Relaxed structures: Si0.96875Ge0.03125/Si0.5Ge0.5 on Si0.75Ge0.25(001)

Each layer is strained to the substrate's lattice, and an alloy is one quasirandom cell.

A superlattice of the two layers (Ge23Si73), relaxed in r2SCAN:
96
Lattice="7.7584 0 0 0 7.7584 0 0 0 32.9016" pbc="T T T"
Si 3.882 0 0.646
Si 7.756 0 0.683
Si 0 3.879 0.696
Si 3.88 3.879 0.66
Si 1.947 0.005 2.005
Si 1.946 3.874 2.022
Si 5.812 3.885 2.024
Si 5.812 7.753 2.017
Si 1.944 1.932 3.367
Si 5.814 1.938 3.367
Si 1.944 5.826 3.357
Si 5.814 5.82 3.376
Si 0.003 1.934 4.711
Si 3.877 1.934 4.72
Si 0.006 5.824 4.711
Si 3.873 5.824 4.72
Si 0.025 3.879 6.049
Si 0.001 0 6.071
Si 3.878 0 6.076
Si 3.854 3.879 6.054
Si 1.939 0 7.423
Si 5.82 0 7.424
Si 1.939 3.879 7.424
Ge 5.82 3.88 7.425
Si 1.939 1.937 8.774
Si 5.819 1.914 8.796
Si 1.939 5.821 8.774
Si 5.819 5.845 8.796
Si 0.005 1.933 10.132
Si 3.874 1.933 10.133
Si 0.004 5.825 10.132
Si 3.875 5.825 10.133
Si 0.006 0 11.489
Si 3.873 0 11.492
Si 0 3.879 11.47
Si 3.879 3.879 11.474
Si 5.821 0.002 12.835
Si 1.937 3.881 12.82
Si 5.821 3.877 12.819
Si 1.938 7.756 12.846
Si 1.937 1.949 14.177
Si 5.822 1.947 14.182
Si 1.937 5.809 14.186
Si 5.822 5.812 14.173
Si 0.004 1.963 15.531
Si 3.875 1.964 15.519
Si 3.885 5.795 15.519
Si 7.752 5.795 15.531
Ge 0 0 16.915
Ge 3.879 0 16.896
Si 3.88 3.879 16.886
Si 7.757 3.879 16.901
Si 1.947 3.901 18.241
Si 5.812 3.857 18.242
Si 5.81 0.022 18.3
Si 1.948 7.736 18.3
Ge 1.964 1.955 19.643
Si 5.793 1.956 19.633
Si 1.965 5.802 19.633
Ge 5.795 5.803 19.644
Si 3.909 1.97 21.032
Ge 7.725 1.971 21.044
Ge 0.034 5.788 21.044
Si 3.85 5.789 21.032
Ge 3.879 0 22.398
Si 3.879 3.879 22.399
Ge 0 0 22.464
Si 0 3.879 22.458
Ge 1.956 3.848 23.821
Ge 5.803 3.91 23.821
Ge 1.958 0.032 23.884
Ge 5.8 7.727 23.884
Si 1.971 1.96 25.275
Ge 5.789 1.958 25.275
Ge 1.97 5.8 25.274
Si 5.787 5.798 25.275
Ge 0.032 1.973 26.667
Si 3.851 1.972 26.666
Si 3.907 5.786 26.666
Ge 7.727 5.785 26.667
Ge 3.879 0 28.03
Si 3.879 3.879 28.043
Ge 0 0 28.091
Si 0 3.879 28.098
Si 5.803 3.849 29.415
Si 1.956 3.909 29.416
Si 5.8 0.03 29.451
Si 1.958 7.728 29.452
Ge 1.972 1.946 30.797
Si 5.786 1.948 30.805
Si 1.972 5.811 30.807
Ge 5.786 5.811 30.795
Si 3.902 1.946 32.207
Ge 7.733 1.945 32.198
Ge 0.023 5.814 32.198
Si 3.858 5.813 32.207
